Relaxed crystal structures

CoRuCu (P3m1), relaxed in r2SCAN:
{"group": "P3m1", "cell": {"a": 2.615, "c": 12.354}, "sites": [["Co", "1a", 0, 0, 0], ["Co", "1b", "1/3", "2/3", 0.1523], ["Ru", "1a", 0, 0, 0.3244], ["Ru", "1b", "1/3", "2/3", 0.4935], ["Cu", "1a", 0, 0, 0.6705], ["Cu", "1b", "1/3", "2/3", 0.8347]]}

CoRuAu (P3m1), relaxed in r2SCAN:
{"group": "P3m1", "cell": {"a": 2.739, "c": 13.147}, "sites": [["Co", "1a", 0, 0, 0], ["Co", "1b", "1/3", "2/3", 0.1348], ["Ru", "1a", 0, 0, 0.2905], ["Ru", "1b", "1/3", "2/3", 0.4434], ["Au", "1a", 0, 0, 0.6285], ["Au", "1b", "1/3", "2/3", 0.8294]]}

CoRuPd (R-3m), relaxed in r2SCAN:
{"group": "R-3m", "cell": {"a": 2.687, "c": 38.174}, "sites": [["Ru", "6c", 0, 0, 0.6941], ["Co", "6c", 0, 0, 0.4141], ["Pd", "6c", 0, 0, 0.1358]]}

Co3RuPd2 (P21/m), relaxed in r2SCAN:
{"group": "P2_1/m", "cell": {"a": 4.576, "b": 2.673, "c": 12.74, "beta": 96.99}, "sites": [["Ru", "2e", 0.9539, 0.75, 0.0825], ["Co", "2e", 0.4623, 0.25, 0.0825], ["Co", "2e", 0.6414, 0.75, 0.2357], ["Co", "2e", 0.1955, 0.25, 0.2395], ["Pd", "2e", 0.3856, 0.75, 0.4082], ["Pd", "2e", 0.885, 0.25, 0.4023]]}

CoRuAs (P-62m), relaxed in r2SCAN:
{"group": "P-62m", "cell": {"a": 5.964, "c": 3.78}, "sites": [["Co", "3f", 0.2483, 0, 0], ["Ru", "3g", 0.5939, 0, 0.5], ["As", "2c", "1/3", "2/3", 0], ["As", "1b", 0, 0, 0.5]]}

Co3RuPd2 (P-3m1), relaxed in r2SCAN:
{"group": "P-3m1", "cell": {"a": 2.658, "c": 25.148}, "sites": [["Ru", "2d", "1/3", "2/3", 0.0418], ["Co", "2d", "1/3", "2/3", 0.8767], ["Pd", "2c", 0, 0, 0.2076], ["Pd", "2d", "1/3", "2/3", 0.3025], ["Co", "2d", "1/3", "2/3", 0.6139], ["Co", "2d", "1/3", "2/3", 0.4605]]}

Co3RuPd2 (P4/mmm), relaxed in r2SCAN:
{"group": "P4/mmm", "cell": {"a": 2.649, "c": 11.095}, "sites": [["Ru", "1a", 0, 0, 0], ["Co", "2h", 0.5, 0.5, 0.1616], ["Pd", "2g", 0, 0, 0.3315], ["Co", "1d", 0.5, 0.5, 0.5]]}

Co3RuPd2 (R3m), relaxed in r2SCAN:
{"group": "R3m", "cell": {"a": 2.659, "c": 37.75}, "sites": [["Ru", "3a", 0, 0, 0], ["Co", "3a", 0, 0, 0.3878], ["Co", "3a", 0, 0, 0.1043], ["Co", "3a", 0, 0, 0.2794], ["Pd", "3a", 0, 0, 0.4935], ["Pd", "3a", 0, 0, 0.8903]]}

Co3RuPd2 (P4mm), relaxed in r2SCAN:
{"group": "P4mm", "cell": {"a": 2.781, "c": 10.045}, "sites": [["Co", "1a", 0, 0, 0], ["Co", "1a", 0, 0, 0.2743], ["Co", "1b", 0.5, 0.5, 0.1334], ["Ru", "1b", 0.5, 0.5, 0.4358], ["Pd", "1a", 0, 0, 0.629], ["Pd", "1b", 0.5, 0.5, 0.829]]}
